Relaxed crystal structures

RbLi2Br3 (Immm), relaxed in r2SCAN+rVV10:
{"group": "Immm", "cell": {"a": 4.348, "b": 5.567, "c": 13.325}, "sites": [["Rb", "2a", 0, 0, 0], ["Li", "4i", 0, 0, 0.3092], ["Br", "2c", 0.5, 0.5, 0], ["Br", "4j", 0.5, 0, 0.2058]]}

RbLi3Cl4 (Pmmm), relaxed in r2SCAN+rVV10:
{"group": "Pmmm", "cell": {"a": 3.899, "b": 5.097, "c": 8.474}, "sites": [["Rb", "1a", 0, 0, 0], ["Cl", "1f", 0.5, 0.5, 0], ["Li", "2t", 0.5, 0.5, 0.2968], ["Cl", "2s", 0.5, 0, 0.3032], ["Li", "1c", 0, 0, 0.5], ["Cl", "1g", 0, 0.5, 0.5]]}

RbLiCl2 (I-42d), relaxed in r2SCAN+rVV10:
{"group": "I-42d", "cell": {"a": 7.256, "c": 7.886}, "sites": [["Li", "4a", 0, 0, 0], ["Rb", "4b", 0, 0, 0.5], ["Cl", "8d", 0.1561, 0.25, 0.125]]}

RbLiCl2 (Cmcm), relaxed in r2SCAN+rVV10:
{"group": "Cmcm", "cell": {"a": 4.075, "b": 17.985, "c": 5.294}, "sites": [["Rb", "4c", 0, 0.4211, 0.25], ["Li", "4c", 0, 0.207, 0.25], ["Cl", "4c", 0, 0.0757, 0.25], ["Cl", "4c", 0, 0.7773, 0.25]]}

RbLi3Cl4 (C2/m), relaxed in r2SCAN+rVV10:
{"group": "C2/m", "cell": {"a": 14.105, "b": 3.921, "c": 8.576, "beta": 128.11}, "sites": [["Li", "2a", 0, 0, 0], ["Rb", "2c", 0, 0, 0.5], ["Cl", "4i", 0.4692, 0, 0.1616], ["Cl", "4i", 0.2485, 0, 0.318], ["Li", "4i", 0.6713, 0, 0.3412]]}
